Relaxed surfaces of PbSi7Mg8F48 (R-3)

Miller indices refer to the conventional cell with roughly a = 9.9 Å, c = 25.8 Å. A slab's termination, or an adsorbate's site, needn't be the most stable one. Unless it was free, the lattice is the bulk crystal's, which may come from another functional.

A (01-12) slab (96 F, 16 Mg, 2 Pb and 14 Si atoms), relaxed in r2SCAN with the first 56 atoms held:
128
Lattice="9.9377 0 0 0 10.3495 0 0 0 28.4932" pbc="T T F"
F 8.415 9.698 12.023
F 3.804 2.187 12.127
F 8.799 2.235 12.058
F 3.435 4.557 12.071
F 3.807 7.363 12.083
F 8.373 4.583 12.17
F 8.768 7.344 12.17
F 3.441 9.735 12.188
Mg 0.005 0.602 12.342
Mg 4.969 0.613 12.442
Si 2.484 3.193 12.437
Si 7.453 3.193 12.437
Mg 0 5.772 12.432
Si 2.484 8.367 12.437
Si 7.453 8.367 12.437
Mg 4.963 5.784 12.533
F 6.534 1.802 12.705
F 1.164 4.199 12.748
F 1.528 7 12.687
F 6.138 9.391 12.704
F 1.534 1.828 12.803
F 6.107 4.151 12.816
F 1.162 9.372 12.792
F 6.491 7.037 12.852
F 9.196 0.651 14.12
F 7.897 3.219 14.081
F 2.971 3.325 14.056
F 2.941 8.336 14.068
F 7.888 8.519 14.071
F 4.568 0.684 14.383
F 4.447 5.874 14.418
F 9.579 5.877 14.373
F 0.922 2.561 15.518
F 1.664 10.115 15.45
F 6.332 5.066 15.63
F 5.829 2.232 15.697
F 0.888 7.403 15.747
F 5.81 7.399 15.655
F 6.363 10.218 15.745
F 1.419 5.09 15.775
Pb 0 0.807 16.019
Si 4.969 0.807 16.019
Mg 2.554 3.46 16.021
Mg 7.389 3.465 16.014
Si 0 5.982 16.019
Si 4.969 5.982 16.019
Mg 2.549 8.498 16.024
Mg 7.383 8.504 16.016
F 3.575 1.746 16.292
F 9.05 4.56 16.29
F 8.519 6.874 16.262
F 4.109 9.732 16.341
F 4.128 4.565 16.382
F 3.606 6.897 16.407
F 9.015 9.403 16.519
F 8.274 1.849 16.587
F 9.461 0.352 7.199
F 4.633 0.376 7.261
F 9.556 5.553 7.278
F 6.728 4.313 7.893
F 6.364 7.298 7.859
F 3.495 6.933 8.143
F 3.892 3.94 8.22
F 0.936 1.862 8.402
F 1.419 9.857 8.396
Pb 5.165 5.642 8.477
F 5.96 1.849 8.615
F 1.392 4.648 8.62
F 0.935 7.051 8.615
F 6.393 9.836 8.645
Si 0.038 0.447 8.726
Si 4.99 0.455 8.831
Si 0.004 5.627 8.842
Mg 2.401 2.975 8.935
Mg 2.421 8.315 8.922
Mg 7.54 2.954 8.982
Mg 7.557 8.304 8.984
F 3.613 1.441 9.147
F 8.631 1.403 9.163
F 9.038 4.204 9.201
F 8.571 6.61 9.19
F 4.055 9.395 9.164
F 9.128 9.372 9.15
F 0.529 0.548 10.369
F 5.346 0.537 10.494
F 0.403 5.707 10.496
F 5.421 5.722 10.564
F 2.029 3.093 10.808
F 6.976 3.199 10.802
F 6.979 8.196 10.811
F 2.051 8.353 10.797
F 5.401 0.937 17.621
F 0.378 6.085 17.636
F 5.477 6.089 17.611
F 0.785 0.985 17.886
F 1.986 8.787 17.942
F 2.014 3.421 17.97
F 7.049 3.597 18.006
F 7.005 8.688 17.989
F 3.474 4.878 19.086
F 3.754 7.74 19.082
F 3.734 2.47 19.31
F 8.727 2.502 19.337
F 8.733 7.687 19.298
F 3.448 10.137 19.279
F 8.465 10.111 19.272
F 8.46 4.931 19.388
Mg 4.973 0.984 19.49
Mg 0.003 6.176 19.513
Mg 0.025 1.001 19.646
Si 2.491 3.608 19.622
Mg 4.905 6.178 19.624
Si 2.494 8.748 19.6
Si 7.426 3.593 19.693
Si 7.439 8.759 19.658
F 1.466 7.412 19.842
F 6.389 2.243 19.879
F 6.123 4.645 19.922
F 1.188 4.678 19.856
F 6.411 7.44 19.916
F 6.135 9.842 19.898
F 1.188 9.793 20.006
F 1.45 2.309 20.059
F 3.007 8.716 21.143
F 2.992 3.773 21.162
F 7.884 8.844 21.206
F 7.822 3.581 21.256
F 4.081 6.252 21.359

A (01-12) slab (96 F, 16 Mg, 2 Pb and 14 Si atoms), relaxed in r2SCAN with the first 56 atoms held:
128
Lattice="9.9377 0 0 0 10.3495 0 0 0 28.4932" pbc="T T F"
F 8.415 9.698 12.023
F 3.804 2.187 12.127
F 8.799 2.235 12.058
F 3.435 4.557 12.071
F 3.807 7.363 12.083
F 8.373 4.583 12.17
F 8.768 7.344 12.17
F 3.441 9.735 12.188
Mg 0.005 0.602 12.342
Mg 4.969 0.613 12.442
Si 2.484 3.193 12.437
Si 7.453 3.193 12.437
Mg 0 5.772 12.432
Si 2.484 8.367 12.437
Si 7.453 8.367 12.437
Mg 4.963 5.784 12.533
F 6.534 1.802 12.705
F 1.164 4.199 12.748
F 1.528 7 12.687
F 6.138 9.391 12.704
F 1.534 1.828 12.803
F 6.107 4.151 12.816
F 1.162 9.372 12.792
F 6.491 7.037 12.852
F 9.196 0.651 14.12
F 7.897 3.219 14.081
F 2.971 3.325 14.056
F 2.941 8.336 14.068
F 7.888 8.519 14.071
F 4.568 0.684 14.383
F 4.447 5.874 14.418
F 9.579 5.877 14.373
F 0.922 2.561 15.518
F 1.664 10.115 15.45
F 6.332 5.066 15.63
F 5.829 2.232 15.697
F 0.888 7.403 15.747
F 5.81 7.399 15.655
F 6.363 10.218 15.745
F 1.419 5.09 15.775
Pb 0 0.807 16.019
Si 4.969 0.807 16.019
Mg 2.554 3.46 16.021
Mg 7.389 3.465 16.014
Si 0 5.982 16.019
Si 4.969 5.982 16.019
Mg 2.549 8.498 16.024
Mg 7.383 8.504 16.016
F 3.575 1.746 16.292
F 9.05 4.56 16.29
F 8.519 6.874 16.262
F 4.109 9.732 16.341
F 4.128 4.565 16.382
F 3.606 6.897 16.407
F 9.015 9.403 16.519
F 8.274 1.849 16.587
F 9.461 0.351 7.204
F 4.633 0.372 7.265
F 9.559 5.551 7.282
F 6.733 4.313 7.894
F 6.37 7.296 7.86
F 3.499 6.937 8.137
F 3.894 3.936 8.215
F 0.939 1.86 8.405
F 1.421 9.856 8.4
Pb 5.166 5.641 8.476
F 5.963 1.848 8.616
F 1.396 4.647 8.623
F 0.938 7.049 8.618
F 6.396 9.835 8.649
Si 0.04 0.446 8.73
Si 4.993 0.453 8.835
Si 0.008 5.625 8.845
Mg 2.405 2.974 8.935
Mg 2.425 8.315 8.922
Mg 7.543 2.953 8.983
Mg 7.56 8.301 8.984
F 3.617 1.44 9.152
F 8.634 1.402 9.17
F 9.043 4.202 9.205
F 8.575 6.609 9.194
F 4.058 9.395 9.171
F 9.131 9.371 9.156
F 0.533 0.547 10.373
F 5.351 0.538 10.497
F 0.408 5.706 10.499
F 5.423 5.722 10.565
F 2.029 3.093 10.809
F 6.977 3.199 10.803
F 6.979 8.196 10.812
F 2.051 8.353 10.798
F 5.399 0.937 17.622
F 0.378 6.085 17.636
F 5.476 6.088 17.612
F 0.786 0.987 17.884
F 1.989 8.78 17.945
F 2.022 3.426 17.975
F 7.047 3.597 18.003
F 7.001 8.69 17.985
F 3.463 4.892 19.109
F 3.755 7.743 19.101
F 3.739 2.481 19.323
F 8.73 2.511 19.336
F 8.738 7.699 19.289
F 3.44 10.142 19.281
F 8.455 10.122 19.265
F 8.449 4.939 19.385
Mg 4.968 0.986 19.491
Mg 9.936 6.18 19.511
Mg 0.021 1.002 19.643
Si 2.485 3.611 19.631
Mg 4.909 6.181 19.624
Si 2.488 8.751 19.606
Si 7.424 3.594 19.688
Si 7.439 8.763 19.652
F 1.466 7.408 19.847
F 6.395 2.236 19.875
F 6.115 4.636 19.918
F 1.172 4.672 19.857
F 6.422 7.437 19.911
F 6.128 9.838 19.895
F 1.174 9.789 19.999
F 1.447 2.303 20.056
F 2.969 3.773 21.174
F 2.991 8.73 21.151
F 7.887 8.851 21.2
F 7.818 3.585 21.253
F 4.172 6.255 21.395

A (0001) slab (96 F, 16 Mg, 2 Pb and 14 Si atoms), relaxed in r2SCAN with the first 64 atoms held:
128
Lattice="9.9377 0 0 -4.9688 8.6063 0 0 0 31.647" pbc="T T F"
Mg 2.554 1.468 11.629
Mg 7.389 1.478 11.629
Mg 0 5.738 11.564
Mg 4.963 5.66 11.629
F 4.128 1.781 12.749
F -0.888 1.855 12.694
F 6.332 2.685 12.749
F 4.447 4.141 12.749
F -0.358 4.18 12.726
F 1.528 6.206 12.726
F -1.169 6.827 12.726
F 3.807 6.91 12.694
F -2.919 8.448 12.694
F 1.419 2.577 12.849
F -3.446 6.089 12.849
F 2.028 8.546 12.849
Si 0 2.869 13.726
Si 4.969 2.869 13.726
Si -2.484 7.172 13.726
Si 2.484 7.172 13.726
F -1.419 3.161 14.604
F 2.941 5.797 14.604
F -1.522 8.255 14.604
F 0.358 1.557 14.726
F 5.491 1.596 14.704
F 3.606 3.053 14.704
F 5.81 3.957 14.704
F -3.8 7.517 14.726
F 3.441 8.138 14.726
F 0.888 3.883 14.759
F -2.05 5.896 14.759
F 1.162 7.433 14.759
Mg 4.974 0.078 15.823
Mg 2.549 4.26 15.823
Mg 7.383 4.269 15.823
Mg 0 0 15.889
F -0.922 4.349 16.851
F 1.664 5.633 16.851
F -0.742 7.231 16.851
F 1.565 0.441 17.024
F 8.773 1.135 17.024
F 3.83 1.219 17.026
F 6.967 2.708 17.026
F 4.109 4.68 17.026
F 4.568 7.03 17.024
F 6.503 0.373 17.1
F 2.041 2.788 17.1
F 6.363 5.445 17.1
Si 2.484 1.434 18.033
Si 7.453 1.434 18.033
Pb 0 5.738 18.033
Si 4.969 5.738 18.033
F 2.928 0.081 18.966
F 7.94 0.161 19.04
F 1.138 1.65 19.04
F 6.133 1.734 19.042
F 3.404 2.428 19.042
F 8.404 2.495 18.966
F 5.369 4.445 19.042
F 3.575 6.03 18.966
F 5.829 6.795 19.04
F 0.742 4.244 19.215
F -1.664 5.842 19.215
F 0.922 7.126 19.215
F 4.029 6.965 7.94
F 1.704 0.079 8.166
F -0.696 1.559 8.216
F 4.361 1.176 8.448
F 1.745 3.237 8.504
F 6.722 3.267 8.481
F 3.946 4.192 8.498
F -0.935 7.294 8.45
F -1.031 4.314 8.554
F 1.891 5.626 8.578
F -3.106 5.663 8.589
F 1.301 8.45 8.651
Pb 4.923 8.343 9.039
Mg 5.032 2.762 9.298
Si -0.159 8.368 9.291
Mg 0.034 2.868 9.369
Si 2.543 4.426 9.373
Si -2.46 4.463 9.401
F 3.622 0.226 10.426
F 0.925 1.465 10.427
F 3.216 3.022 10.392
F 8.155 3.062 10.392
F 8.425 0.253 10.472
F 5.802 1.49 10.509
F 1.1 4.345 10.472
F 6.033 4.319 10.457
F 3.325 5.379 10.509
F 0.415 7.327 10.51
F -1.711 5.408 10.57
F 5.61 7.102 10.568
Mg 4.972 2.893 20.212
Mg -2.577 7.203 20.245
Mg 2.573 7.217 20.214
Mg 0.001 2.804 20.273
F 1.618 2.802 21.332
F 6.567 2.869 21.321
F -1.171 4.108 21.348
F 2.138 5.675 21.327
F 4.182 7.547 21.308
F -0.86 7.589 21.265
F 6.373 0.01 21.38
F -0.735 1.295 21.43
F 4.258 1.328 21.436
F 3.834 4.111 21.353
F -2.936 5.654 21.418
F -3.58 8.594 21.385
Si -0.055 8.516 22.415
Mg 2.451 1.581 22.518
Mg 7.373 1.555 22.479
Si -2.298 4.555 22.548
Si 2.705 4.6 22.524
Si 4.928 8.518 22.464
F 1.246 4.51 23.149
F 0.555 7.305 23.225
F 3.5 0.126 23.298
F 8.471 0.128 23.307
F 0.732 1.13 23.332
F 5.692 1.098 23.338
F 8.124 3.106 23.327
F 3.153 3.17 23.349
F 6.212 4.442 23.252
F 5.554 7.339 23.307
F -1.46 5.572 23.399
F 3.52 5.63 23.378

A (10-11) slab (96 F, 16 Mg, 2 Pb and 14 Si atoms), relaxed in r2SCAN with the first 73 atoms held:
128
Lattice="9.9377 0 0 -4.9688 9.0787 0 0 0 32.3223" pbc="T T F"
F 8.404 1.91 12.036
F 0.841 6.483 11.996
F 5.856 6.558 12.048
F 3.404 2.003 12.076
F 2.041 0.047 12.348
F 6.967 0.002 12.447
F 4.61 4.536 12.409
F -0.522 4.57 12.439
F 6.133 2.223 12.734
F 1.138 2.247 12.814
F 3.55 6.639 12.783
F -1.363 6.768 12.853
Si 2.484 1.36 13.337
Si 7.453 1.36 13.337
Si 0 5.899 13.337
Si 4.969 5.899 13.337
F 1.363 5.03 13.82
F 3.83 0.472 13.86
F 8.773 0.497 13.94
F 6.388 5.159 13.891
F 7.94 2.718 14.227
F 0.522 7.229 14.235
F 2.928 2.673 14.326
F 5.327 7.262 14.265
F 1.565 0.716 14.598
F 6.503 0.81 14.638
F 4.081 5.24 14.625
F -0.841 5.316 14.678
Mg 2.42 4.349 15.319
Mg 7.523 4.352 15.328
Mg 0.005 8.771 15.322
Mg 4.969 8.857 15.375
F 5.891 3.402 15.728
F 0.86 3.341 16.098
F -1.522 7.749 16.115
F 3.441 7.902 16.187
F 4.227 1.126 16.377
F 2.028 5.992 16.393
F -0.401 1.353 16.512
F -2.919 5.876 16.535
F -1.394 3.512 16.847
F -3.8 8.098 16.776
F 1.162 8.156 16.845
F 3.305 3.808 16.947
Si 0 2.719 17.42
Pb 4.969 2.719 17.42
Si -2.484 7.259 17.42
Si 2.484 7.259 17.42
F 6.633 1.631 17.892
F 1.394 1.927 17.992
F 3.807 6.362 17.994
F -1.169 6.419 18.063
F 0.401 4.086 18.327
F -2.05 8.641 18.304
F 2.941 8.526 18.446
F 5.71 4.313 18.463
F -0.86 2.098 18.742
F 1.528 6.615 18.652
F -3.446 6.769 18.724
F 4.046 2.037 19.111
Mg 2.414 1.087 19.511
Mg 7.518 1.09 19.52
Mg 0 5.66 19.464
Mg 4.963 5.747 19.517
F 0.841 0.123 20.161
F 5.856 0.199 20.214
F 3.435 4.629 20.201
F -1.565 4.723 20.241
F 7.01 2.766 20.513
F 1.998 2.721 20.612
F -0.358 7.255 20.574
F 4.447 7.289 20.604
F 1.164 4.942 20.899
F 3.479 5.029 8.019
F -1.497 5.12 8.069
F 6.173 0.451 8.164
F -0.641 7.986 8.156
F 7.023 3.117 8.325
F 2.049 3.197 8.406
F 3.875 1.205 8.602
F 1.222 5.402 8.659
Pb -0.05 0.094 8.77
F 6.212 5.402 8.829
Mg -0.327 6.349 9.032
Si 4.947 0.155 9.192
Si 7.407 4.387 9.211
Si 2.561 4.498 9.275
F -3.549 7.967 9.708
F -1.116 3.685 9.868
F 0.991 7.863 9.856
F 3.847 3.663 9.955
F 0.563 1.56 10.173
F 2.967 5.888 10.194
F 5.546 1.229 10.343
F -1.765 5.975 10.285
F 3.654 8.539 10.366
F -1.11 8.634 10.404
F 6.618 3.923 10.624
F 1.551 4.035 10.594
Mg 5.012 2.92 11.302
Mg -2.523 7.514 11.312
Mg 2.427 7.453 11.323
Mg 0.014 2.979 11.352
F 3.52 0.246 20.964
F 8.587 0.415 21.04
F 6.14 5.03 20.987
Si 2.524 4.062 21.502
Si 7.433 4.06 21.502
Si 0.004 8.648 21.508
Si 4.974 8.612 21.496
F -1.094 3.178 21.972
F -3.608 7.735 21.977
F 1.415 7.797 22.024
F 3.768 3.238 22.118
F 0.545 0.838 22.438
F 2.959 5.461 22.403
F 5.346 0.821 22.455
F -1.921 5.365 22.494
F 6.613 3.488 22.77
F 1.522 3.604 22.831
F -0.846 7.908 22.823
F 4.127 8.036 22.861
Mg 0.065 2.499 23.294
Mg -2.424 6.994 23.303
Mg 2.541 7.049 23.34
F -3.368 7.139 24.844
F 1.704 6.814 24.931
F -0.486 2.265 25.004

A (10-11) slab (96 F, 16 Mg, 2 Pb and 14 Si atoms), relaxed in r2SCAN with the first 73 atoms held:
128
Lattice="9.9377 0 0 -4.9688 9.0787 0 0 0 32.3223" pbc="T T F"
F 8.404 1.91 12.036
F 0.841 6.483 11.996
F 5.856 6.558 12.048
F 3.404 2.003 12.076
F 2.041 0.047 12.348
F 6.967 0.002 12.447
F 4.61 4.536 12.409
F -0.522 4.57 12.439
F 6.133 2.223 12.734
F 1.138 2.247 12.814
F 3.55 6.639 12.783
F -1.363 6.768 12.853
Si 2.484 1.36 13.337
Si 7.453 1.36 13.337
Si 0 5.899 13.337
Si 4.969 5.899 13.337
F 1.363 5.03 13.82
F 3.83 0.472 13.86
F 8.773 0.497 13.94
F 6.388 5.159 13.891
F 7.94 2.718 14.227
F 0.522 7.229 14.235
F 2.928 2.673 14.326
F 5.327 7.262 14.265
F 1.565 0.716 14.598
F 6.503 0.81 14.638
F 4.081 5.24 14.625
F -0.841 5.316 14.678
Mg 2.42 4.349 15.319
Mg 7.523 4.352 15.328
Mg 0.005 8.771 15.322
Mg 4.969 8.857 15.375
F 5.891 3.402 15.728
F 0.86 3.341 16.098
F -1.522 7.749 16.115
F 3.441 7.902 16.187
F 4.227 1.126 16.377
F 2.028 5.992 16.393
F -0.401 1.353 16.512
F -2.919 5.876 16.535
F -1.394 3.512 16.847
F -3.8 8.098 16.776
F 1.162 8.156 16.845
F 3.305 3.808 16.947
Si 0 2.719 17.42
Pb 4.969 2.719 17.42
Si -2.484 7.259 17.42
Si 2.484 7.259 17.42
F 6.633 1.631 17.892
F 1.394 1.927 17.992
F 3.807 6.362 17.994
F -1.169 6.419 18.063
F 0.401 4.086 18.327
F -2.05 8.641 18.304
F 2.941 8.526 18.446
F 5.71 4.313 18.463
F -0.86 2.098 18.742
F 1.528 6.615 18.652
F -3.446 6.769 18.724
F 4.046 2.037 19.111
Mg 2.414 1.087 19.511
Mg 7.518 1.09 19.52
Mg 0 5.66 19.464
Mg 4.963 5.747 19.517
F 0.841 0.123 20.161
F 5.856 0.199 20.214
F 3.435 4.629 20.201
F -1.565 4.723 20.241
F 7.01 2.766 20.513
F 1.998 2.721 20.612
F -0.358 7.255 20.574
F 4.447 7.289 20.604
F 1.164 4.942 20.899
F 3.478 5.028 8.017
F 6.094 0.466 8.136
F -1.491 5.112 8.071
F -0.693 7.979 8.184
F 7.031 3.111 8.328
F 2.037 3.199 8.408
F 3.801 1.185 8.657
F 1.223 5.407 8.651
Pb -0.009 0.099 8.768
F 6.215 5.392 8.822
Mg -0.327 6.343 9.04
Si 4.912 0.153 9.206
Si 7.411 4.383 9.214
Si 2.558 4.5 9.271
F -3.525 7.96 9.714
F 0.992 7.869 9.839
F -1.114 3.676 9.871
F 3.844 3.664 9.954
F 0.58 1.555 10.191
F 2.965 5.891 10.19
F 5.537 1.233 10.337
F -1.772 5.958 10.286
F 3.661 8.537 10.343
F -1.095 8.617 10.45
F 6.616 3.92 10.624
F 1.546 4.044 10.592
Mg 5.008 2.92 11.302
Mg -2.52 7.506 11.323
Mg 2.43 7.459 11.314
Mg 0.017 2.978 11.354
F 3.52 0.246 20.963
F 8.587 0.415 21.04
F 6.14 5.031 20.987
Si 2.524 4.063 21.502
Si 7.433 4.061 21.502
Si 0.004 8.648 21.508
Si 4.974 8.612 21.496
F -1.094 3.178 21.973
F -3.608 7.735 21.977
F 1.415 7.797 22.024
F 3.768 3.239 22.119
F 0.545 0.838 22.438
F 2.958 5.461 22.403
F 5.346 0.823 22.453
F -1.919 5.366 22.493
F 6.613 3.488 22.77
F 1.523 3.604 22.831
F -0.846 7.91 22.823
F 4.128 8.036 22.861
Mg 0.065 2.499 23.294
Mg -2.423 6.994 23.302
Mg 2.541 7.049 23.339
F -3.371 7.14 24.841
F 1.707 6.816 24.932
F -0.483 2.271 25.006

A (10-14) slab (144 F, 24 Mg, 3 Pb and 21 Si atoms), relaxed in r2SCAN with the first 112 atoms held:
192
Lattice="9.9377 0 0 0 14.3481 0 0 0 32.7953" pbc="T T F"
F 5.891 7.064 12.032
F 3.83 3.591 12.163
F 8.773 3.657 12.215
F 3.807 10.787 12.211
F 8.768 10.874 12.235
F 5.81 0.008 12.377
F 0.888 0.1 12.377
F 0.86 7.224 12.371
F 1.565 4.212 12.632
F 6.503 4.312 12.611
F 1.528 11.37 12.608
F 6.491 11.537 12.58
F 3.305 8.091 12.803
F 8.519 0.584 12.935
F 3.606 0.731 12.919
F 8.544 7.791 12.89
Si 0 0.291 13.812
Si 4.969 0.291 13.812
F 0.358 1.94 13.799
F 5.491 1.895 13.794
Mg 4.974 3.782 13.81
Mg 0 3.884 13.804
F 9.537 5.825 13.843
Si 0 7.465 13.812
Pb 4.969 7.465 13.812
F 0.401 9.105 13.781
F 5.71 9.369 13.762
Mg 0 11.047 13.819
Mg 4.963 11.148 13.813
F 4.447 13.035 13.83
F 9.579 12.99 13.824
F 4.227 5.561 13.861
F 1.394 7.139 14.733
F 6.332 14.2 14.704
F 1.419 14.346 14.688
F 6.633 6.839 14.82
F 3.446 3.393 15.043
F 8.41 3.56 15.015
F 3.435 10.618 15.012
F 8.373 10.718 14.991
F 9.05 0.483 15.246
F 4.128 0.575 15.247
F 9.078 7.706 15.252
F 1.169 4.057 15.388
F 6.131 4.143 15.412
F 1.164 11.273 15.408
F 6.107 11.339 15.46
F 4.046 7.866 15.591
Mg 7.389 0.144 16.324
Mg 2.554 0.152 16.329
F 6.997 2.107 16.271
F 2.919 5.373 16.335
F 7.01 9.264 16.328
Si 2.484 3.733 16.395
Si 7.453 3.733 16.395
F 1.998 9.284 16.436
Si 2.484 10.907 16.395
Si 7.453 10.907 16.395
F 2.971 12.53 16.354
F 2.05 2.093 16.455
F 7.91 5.359 16.518
Mg 2.414 7.313 16.46
Mg 7.518 7.321 16.466
F 7.897 12.549 16.461
F 0.922 13.947 17.199
F 8.799 10.474 17.33
F 8.775 3.322 17.377
F 3.8 3.409 17.402
F 3.804 10.54 17.382
F 0.841 6.891 17.543
F 5.856 6.983 17.544
F 5.829 14.107 17.538
F 1.522 4.072 17.746
F 6.497 3.905 17.775
F 6.534 11.095 17.798
F 1.534 11.195 17.778
F 8.274 0.626 17.97
F 3.575 0.326 18.056
F 3.55 7.467 18.101
F 8.575 7.614 18.086
F 5.369 1.64 18.947
F 0.742 1.904 18.929
Pb 0 0 18.978
Si 4.969 0 18.978
Mg 4.969 3.581 18.986
Mg 9.932 3.683 18.98
F 4.61 5.525 18.99
F 9.416 5.57 18.996
Si 0 7.174 18.978
Si 4.969 7.174 18.978
F 0.522 8.778 18.96
F 5.327 8.823 18.966
Mg 0.005 10.665 18.976
Mg 4.969 10.767 18.971
F 9.196 12.444 19.027
F 4.568 12.708 19.009
F 1.363 6.734 19.87
F 6.388 6.881 19.855
F 6.363 14.022 19.9
F 1.664 13.722 19.986
F 8.404 3.153 20.178
F 3.404 3.253 20.158
F 8.415 10.276 20.21
F 3.441 10.443 20.182
F 4.109 0.241 20.419
F 4.081 7.365 20.413
F 9.097 7.458 20.413
F 6.133 3.808 20.574
F 1.138 3.874 20.626
F 6.138 10.94 20.554
F 1.162 11.026 20.579
F 9.015 0.401 20.757
F 0.98 7.376 7.199
F 8.657 8.171 7.635
F 0.369 2.865 7.841
F 9.906 12.504 7.77
Pb 0.095 0.509 8.034
F 9.423 6.05 8.524
Si 0.027 7.694 8.456
F 0.603 9.316 8.59
Mg 9.887 4.276 8.908
Mg 0.072 11.082 8.9
F 1.722 0.276 9.533
F 1.33 7.261 9.55
F 8.576 0.634 9.746
F 3.308 3.86 9.827
F 3.357 11.075 9.85
F 8.396 3.614 9.871
F 8.425 10.85 9.876
F 9.049 7.938 9.957
F 6.165 11.464 10.228
F 6.157 4.306 10.252
F 1.121 11.707 10.338
F 1.086 4.475 10.379
F 7.955 5.625 11.138
F 2.013 9.568 11.099
F 2.033 2.373 11.2
Si 2.516 4.034 11.218
Si 7.404 3.98 11.217
Mg 2.279 7.608 11.191
Mg 7.628 7.581 11.219
Si 2.519 11.23 11.217
Si 7.409 11.178 11.212
F 7.902 12.828 11.164
Mg 2.411 0.44 11.294
Mg 7.513 0.399 11.307
F 7.002 2.309 11.328
F 2.918 5.72 11.317
F 7.062 9.487 11.289
F 2.939 12.888 11.384
F 2.046 1.809 21.545
F 7.932 5.105 21.466
Mg 2.377 7.05 21.477
Mg 7.568 7.038 21.508
F 2.019 8.977 21.481
F 7.865 12.269 21.511
F 6.956 1.785 21.612
Si 7.426 3.447 21.567
Si 2.541 3.477 21.574
F 2.912 5.163 21.592
F 7.011 8.918 21.58
Si 2.541 10.626 21.579
Si 7.415 10.59 21.573
Mg 2.446 14.222 21.626
Mg 7.464 14.201 21.633
F 2.951 12.3 21.69
F 8.817 3.042 22.455
F 3.825 3.103 22.48
F 3.786 10.184 22.514
F 8.803 10.236 22.493
F 5.761 6.371 22.834
F 6.619 3.783 22.93
F 0.999 6.837 22.85
F 1.56 10.856 22.944
F 6.565 10.868 22.92
F 0.913 14.017 22.856
F 1.6 3.71 22.972
F 8.636 7.199 23.139
F 5.021 7.537 23.115
F 8.523 14.302 23.292
Mg 0.009 3.381 23.896
Mg 0.007 10.543 23.928
F 9.604 5.222 24.17
F 0.179 1.53 24.287
Si 9.915 6.954 24.29
F 0.253 8.698 24.281
F 9.644 12.383 24.267
Si 9.901 14.126 24.349
F 1.295 6.698 25.186
F 1.347 13.932 25.162
F 8.86 7.1 25.497
F 8.931 14.256 25.625
